Relaxed structures from a DFT study of the reaction SiH2(g) + H* → SiH3* (insertion in a surface bond) at a surface Ge atom next to Si on H-covered Si(001)-2×1

They can include metastable forms and reference structures, such as a clean host or a free molecule. Learned potentials proposed many of the starting structures, and made any amorphous part.

A slab (GeH50Si112), relaxed in r2SCAN+rVV10 with the first 64 atoms held:
163
Lattice="15.3748 0 0 0 15.3748 0 0 0 25" pbc="T T F"
H 1.922 0.789 6
H 5.766 0.789 6
H 9.609 0.789 6
H 13.453 0.789 6
H 1.922 3.055 6
H 5.766 3.055 6
H 9.609 3.055 6
H 13.453 3.055 6
H 1.922 4.633 6
H 5.766 4.633 6
H 9.609 4.633 6
H 13.453 4.633 6
H 1.922 6.899 6
H 5.766 6.899 6
H 9.609 6.899 6
H 13.453 6.899 6
H 1.922 8.476 6
H 5.766 8.476 6
H 9.609 8.476 6
H 13.453 8.476 6
H 1.922 10.742 6
H 5.766 10.742 6
H 9.609 10.742 6
H 13.453 10.742 6
H 1.922 12.32 6
H 5.766 12.32 6
H 9.609 12.32 6
H 13.453 12.32 6
H 1.922 14.586 6
H 5.766 14.586 6
H 9.609 14.586 6
H 13.453 14.586 6
Si 1.922 1.922 6.968
Si 5.766 1.922 6.968
Si 9.609 1.922 6.968
Si 13.453 1.922 6.968
Si 1.922 5.766 6.968
Si 5.766 5.766 6.968
Si 9.609 5.766 6.968
Si 13.453 5.766 6.968
Si 1.922 9.609 6.968
Si 5.766 9.609 6.968
Si 9.609 9.609 6.968
Si 13.453 9.609 6.968
Si 1.922 13.453 6.968
Si 5.766 13.453 6.968
Si 9.609 13.453 6.968
Si 13.453 13.453 6.968
Si 0 1.922 8.327
Si 3.844 1.922 8.327
Si 7.687 1.922 8.327
Si 11.531 1.922 8.327
Si 0 5.766 8.327
Si 3.844 5.766 8.327
Si 7.687 5.766 8.327
Si 11.531 5.766 8.327
Si 0 9.609 8.327
Si 3.844 9.609 8.327
Si 7.687 9.609 8.327
Si 11.531 9.609 8.327
Si 0 13.453 8.327
Si 3.844 13.453 8.327
Si 7.687 13.453 8.327
Si 11.531 13.453 8.327
Si 3.876 0 9.684
Si 7.654 0 9.684
Si 11.564 0 9.683
Si 15.342 0 9.684
Si 3.877 3.843 9.684
Si 7.655 3.844 9.684
Si 11.565 3.843 9.683
Si 15.343 3.843 9.683
Si 3.877 7.687 9.685
Si 7.654 7.687 9.685
Si 11.562 7.687 9.686
Si 15.341 7.687 9.685
Si 3.877 11.531 9.684
Si 7.655 11.531 9.684
Si 11.565 11.532 9.682
Si 15.343 11.531 9.683
Si 1.922 0 10.958
Si 9.61 0 10.957
Si 1.922 3.844 10.958
Si 9.611 3.843 10.957
Si 1.921 7.687 10.959
Si 9.607 7.687 10.962
Si 1.922 11.531 10.958
Si 9.611 11.532 10.957
Si 5.764 0 11.125
Si 13.453 0 11.126
Si 5.765 3.843 11.126
Si 13.453 3.842 11.124
Si 5.766 7.687 11.128
Si 13.451 7.687 11.127
Si 5.765 11.531 11.126
Si 13.454 11.533 11.123
Si 1.922 1.922 12.274
Si 9.61 1.921 12.272
Si 1.921 5.765 12.274
Si 9.608 5.763 12.276
Si 1.922 9.609 12.275
Si 9.609 9.612 12.275
Si 1.922 13.453 12.274
Si 9.61 13.453 12.272
Si 5.764 1.921 12.526
Si 13.452 1.922 12.528
Si 5.763 5.765 12.529
Si 13.452 5.762 12.525
Si 5.763 9.61 12.529
Si 13.452 9.612 12.525
Si 5.764 13.454 12.527
Si 13.453 13.453 12.527
Si 0.109 1.922 13.768
Si 3.734 1.922 13.768
Si 7.796 1.917 13.764
Si 11.421 1.922 13.768
Si 7.795 5.748 13.763
Si 0.107 5.764 13.766
Si 3.733 5.766 13.77
Si 11.423 5.761 13.768
Si 0.107 9.611 13.765
Si 3.733 9.609 13.77
Si 7.796 9.627 13.761
Si 11.423 9.614 13.768
Si 0.109 13.453 13.767
Si 3.734 13.453 13.768
Si 7.796 13.457 13.764
Si 11.421 13.453 13.767
Si 0.717 0 14.987
Si 3.125 0 14.987
Si 8.405 0 14.986
Si 10.813 0 14.987
Si 0.717 3.844 14.987
Si 3.126 3.843 14.988
Si 8.401 3.833 14.987
Si 10.81 3.841 14.99
Si 0.71 7.687 14.983
Si 3.117 7.687 14.987
Ge 8.393 7.688 15.04
Si 10.842 7.687 14.986
Si 0.717 11.531 14.987
Si 3.125 11.531 14.988
Si 8.401 11.541 14.987
Si 10.81 11.534 14.99
H 0.182 -0.001 16.381
H 3.661 0 16.381
H 7.868 0 16.379
H 11.348 0 16.38
H 0.181 3.844 16.381
H 3.663 3.844 16.382
H 7.862 3.829 16.379
H 11.346 3.84 16.383
H 0.175 7.687 16.377
H 3.637 7.687 16.386
H 11.388 7.688 16.376
H 0.181 11.53 16.381
H 3.661 11.532 16.382
H 7.862 11.54 16.38
H 11.348 11.537 16.382
H 6.091 7.721 17.267
Si 7.575 7.689 17.265
H 8.037 6.465 17.968
H 8.086 8.882 17.986

A slab (GeH50Si112), relaxed in r2SCAN+rVV10 with the first 64 atoms held:
163
Lattice="15.3748 0 0 0 15.3748 0 0 0 25" pbc="T T F"
H 1.922 0.789 6
H 5.766 0.789 6
H 9.609 0.789 6
H 13.453 0.789 6
H 1.922 3.055 6
H 5.766 3.055 6
H 9.609 3.055 6
H 13.453 3.055 6
H 1.922 4.633 6
H 5.766 4.633 6
H 9.609 4.633 6
H 13.453 4.633 6
H 1.922 6.899 6
H 5.766 6.899 6
H 9.609 6.899 6
H 13.453 6.899 6
H 1.922 8.476 6
H 5.766 8.476 6
H 9.609 8.476 6
H 13.453 8.476 6
H 1.922 10.742 6
H 5.766 10.742 6
H 9.609 10.742 6
H 13.453 10.742 6
H 1.922 12.32 6
H 5.766 12.32 6
H 9.609 12.32 6
H 13.453 12.32 6
H 1.922 14.586 6
H 5.766 14.586 6
H 9.609 14.586 6
H 13.453 14.586 6
Si 1.922 1.922 6.968
Si 5.766 1.922 6.968
Si 9.609 1.922 6.968
Si 13.453 1.922 6.968
Si 1.922 5.766 6.968
Si 5.766 5.766 6.968
Si 9.609 5.766 6.968
Si 13.453 5.766 6.968
Si 1.922 9.609 6.968
Si 5.766 9.609 6.968
Si 9.609 9.609 6.968
Si 13.453 9.609 6.968
Si 1.922 13.453 6.968
Si 5.766 13.453 6.968
Si 9.609 13.453 6.968
Si 13.453 13.453 6.968
Si 0 1.922 8.327
Si 3.844 1.922 8.327
Si 7.687 1.922 8.327
Si 11.531 1.922 8.327
Si 0 5.766 8.327
Si 3.844 5.766 8.327
Si 7.687 5.766 8.327
Si 11.531 5.766 8.327
Si 0 9.609 8.327
Si 3.844 9.609 8.327
Si 7.687 9.609 8.327
Si 11.531 9.609 8.327
Si 0 13.453 8.327
Si 3.844 13.453 8.327
Si 7.687 13.453 8.327
Si 11.531 13.453 8.327
Si 3.876 0 9.684
Si 7.654 0 9.684
Si 11.565 -0.001 9.682
Si 15.342 0 9.684
Si 3.876 3.843 9.683
Si 7.655 3.844 9.685
Si 11.564 3.843 9.684
Si 15.342 3.844 9.684
Si 3.877 7.687 9.685
Si 7.654 7.687 9.685
Si 11.563 7.688 9.685
Si 15.342 7.687 9.684
Si 3.876 11.531 9.683
Si 7.656 11.531 9.685
Si 11.564 11.531 9.683
Si 15.342 11.531 9.684
Si 1.922 0 10.958
Si 9.61 -0.001 10.955
Si 1.922 3.844 10.959
Si 9.61 3.844 10.96
Si 1.922 7.687 10.959
Si 9.608 7.689 10.96
Si 1.922 11.531 10.958
Si 9.611 11.531 10.959
Si 5.765 0.001 11.126
Si 13.453 -0.001 11.124
Si 5.764 3.842 11.125
Si 13.453 3.843 11.124
Si 5.767 7.686 11.129
Si 13.452 7.688 11.126
Si 5.764 11.532 11.124
Si 13.453 11.532 11.125
Si 1.921 1.922 12.274
Si 9.609 1.919 12.271
Si 1.922 5.765 12.275
Si 9.609 5.767 12.275
Si 1.921 9.609 12.274
Si 9.608 9.611 12.277
Si 1.922 13.453 12.274
Si 9.61 13.454 12.273
Si 5.764 1.922 12.528
Si 13.452 1.92 12.525
Si 5.763 5.761 12.53
Si 13.452 5.765 12.525
Si 5.763 9.612 12.527
Si 13.452 9.611 12.527
Si 5.764 13.453 12.526
Si 13.452 13.453 12.528
Si 0.107 1.92 13.765
Si 3.733 1.923 13.769
Si 7.798 1.917 13.764
Si 11.421 1.918 13.765
Si 7.796 5.743 13.762
Si 0.107 5.766 13.766
Si 3.733 5.764 13.772
Si 11.424 5.766 13.767
Si 0.108 9.61 13.767
Si 3.733 9.61 13.768
Si 7.793 9.631 13.763
Si 11.423 9.612 13.771
Si 0.109 13.453 13.768
Si 3.734 13.453 13.768
Si 7.796 13.458 13.763
Si 11.421 13.454 13.768
Si 0.717 0 14.987
Si 3.125 0 14.988
Si 8.403 -0.001 14.986
Si 10.811 0 14.988
Si 0.711 3.843 14.984
Si 3.118 3.842 14.989
Si 8.403 3.832 14.997
Si 10.812 3.84 14.98
Si 0.715 7.687 14.987
Si 3.124 7.688 14.988
Ge 8.398 7.688 15.023
Si 10.845 7.688 14.996
Si 0.717 11.531 14.987
Si 3.125 11.531 14.988
Si 8.403 11.543 14.987
Si 10.811 11.534 14.989
H 0.181 0.001 16.38
H 3.662 0.003 16.382
H 11.346 0.003 16.383
H 0.175 3.842 16.377
H 3.638 3.839 16.388
H 11.344 3.84 16.376
H 0.179 7.687 16.38
H 3.657 7.691 16.383
H 11.389 7.686 16.386
H 0.181 11.531 16.381
H 3.66 11.532 16.382
H 7.864 11.54 16.38
H 11.346 11.536 16.383
H 7.864 15.368 16.379
H 7.842 7.693 16.455
Si 7.611 3.849 17.196
H 6.127 3.93 17.214
H 8.03 2.61 17.901
H 8.163 5.02 17.925
